Relaxed point defects in SrBiPb2 (P4/mmm)

Each is one defect in a periodic cell, named by the atoms that it adds and removes. Nearby atoms may have rearranged, and its site needn't be the most stable one. Unless it was free, the lattice is the bulk crystal's, which may come from another functional.

One Sr vacancy (Bi12Pb24Sr11), relaxed in r2SCAN+rVV10:
47
Lattice="9.7701 0 0 0 9.7701 0 0 0 15.6865" pbc="T T T"
Sr 4.885 0 0
Bi 2.352 2.352 0
Bi 7.418 2.352 0
Sr 0 4.885 0
Sr 4.885 4.885 0
Bi 2.352 7.418 0
Bi 7.418 7.418 0
Pb 2.336 0 2.463
Pb 7.434 0 2.463
Pb 0 2.336 2.463
Pb 0 7.434 2.463
Pb 4.885 2.453 2.61
Pb 2.453 4.885 2.61
Pb 7.317 4.885 2.61
Pb 4.885 7.317 2.61
Sr 0 0 5.207
Sr 4.885 0 5.181
Bi 2.449 2.449 5.216
Bi 7.321 2.449 5.216
Sr 0 4.885 5.181
Bi 2.449 7.321 5.216
Bi 7.321 7.321 5.216
Sr 4.885 4.885 5.268
Pb 2.447 0 7.843
Pb 7.323 0 7.843
Pb 0 2.447 7.843
Pb 4.885 2.425 7.843
Pb 2.425 4.885 7.843
Pb 7.345 4.885 7.843
Pb 0 7.323 7.843
Pb 4.885 7.345 7.843
Sr 4.885 4.885 10.419
Sr 0 0 10.48
Sr 4.885 0 10.505
Bi 2.449 2.449 10.471
Bi 7.321 2.449 10.471
Sr 0 4.885 10.505
Bi 2.449 7.321 10.471
Bi 7.321 7.321 10.471
Pb 4.885 2.453 13.077
Pb 2.453 4.885 13.077
Pb 7.317 4.885 13.077
Pb 4.885 7.317 13.077
Pb 2.336 0 13.224
Pb 7.434 0 13.224
Pb 0 2.336 13.224
Pb 0 7.434 13.224

One Pb vacancy (Bi12Pb23Sr12), relaxed in r2SCAN+rVV10:
47
Lattice="9.7701 0 0 0 9.7701 0 0 0 15.6865" pbc="T T T"
Sr 0 0.053 0.03
Bi 2.474 2.443 0.034
Bi 7.296 2.443 0.034
Sr 0 4.832 0.03
Sr 4.885 4.903 -0.001
Bi 2.424 7.328 0.016
Bi 7.347 7.328 0.016
Sr 4.885 9.752 -0.001
Pb 2.424 0.062 2.614
Pb 7.346 0.062 2.614
Pb 4.885 2.443 2.614
Pb 2.424 4.823 2.614
Pb 7.346 4.823 2.614
Pb 0 7.328 2.614
Pb 4.885 7.328 2.614
Sr 0 0.053 5.199
Bi 2.474 2.443 5.195
Bi 7.296 2.443 5.195
Sr 0 4.832 5.199
Sr 4.885 4.903 5.23
Bi 2.424 7.328 5.213
Bi 7.347 7.328 5.213
Sr 4.885 9.752 5.23
Pb 4.885 2.443 7.82
Pb 2.432 4.893 7.834
Pb 7.338 4.893 7.834
Pb 0 7.328 7.82
Pb 4.885 7.328 7.848
Pb 2.432 9.762 7.834
Pb 7.338 9.762 7.834
Pb 0 2.443 7.855
Bi 2.447 2.443 10.458
Bi 7.323 2.443 10.458
Sr 0 4.894 10.458
Sr 4.885 4.891 10.458
Bi 2.436 7.328 10.458
Bi 7.334 7.328 10.458
Sr 0 9.761 10.458
Sr 4.885 9.764 10.458
Pb 0 2.443 13.061
Pb 4.885 2.443 13.096
Pb 2.432 4.893 13.082
Pb 7.338 4.893 13.082
Pb 0 7.328 13.095
Pb 4.885 7.328 13.067
Pb 2.432 9.762 13.082
Pb 7.338 9.762 13.082

One Bi vacancy (Bi11Pb24Sr12), relaxed in r2SCAN+rVV10:
47
Lattice="9.7701 0 0 0 9.7701 0 0 0 15.6865" pbc="T T T"
Sr 0.043 0.043 0
Sr 4.842 0.043 0
Bi 7.328 2.443 0
Sr 0.043 4.842 0
Sr 4.842 4.842 0
Bi 2.443 7.328 0
Bi 7.328 7.328 0
Pb 2.443 0.067 2.609
Pb 0.067 2.443 2.609
Pb 4.818 2.443 2.609
Pb 2.443 4.818 2.609
Pb 7.328 4.898 2.596
Pb 4.898 7.328 2.596
Pb 9.757 7.328 2.596
Pb 7.328 9.757 2.596
Bi 2.443 2.443 5.127
Sr 4.89 4.89 5.209
Sr 9.765 4.89 5.209
Bi 7.328 7.328 5.198
Sr 4.89 9.765 5.209
Sr 9.765 9.765 5.209
Bi 7.328 2.443 5.274
Bi 2.443 7.328 5.274
Pb 7.328 0.014 7.843
Pb 4.92 2.443 7.843
Pb 9.735 2.443 7.843
Pb 2.443 4.92 7.843
Pb 7.328 4.871 7.843
Pb 0.014 7.328 7.843
Pb 4.871 7.328 7.843
Pb 2.443 9.735 7.843
Bi 7.328 2.443 10.412
Bi 2.443 7.328 10.412
Sr 4.89 4.89 10.477
Sr 9.765 4.89 10.477
Bi 7.328 7.328 10.489
Sr 4.89 9.765 10.477
Sr 9.765 9.765 10.477
Bi 2.443 2.443 10.559
Pb 2.443 0.067 13.078
Pb 0.067 2.443 13.078
Pb 4.818 2.443 13.078
Pb 2.443 4.818 13.078
Pb 7.328 4.898 13.09
Pb 4.898 7.328 13.09
Pb 9.757 7.328 13.09
Pb 7.328 9.757 13.09
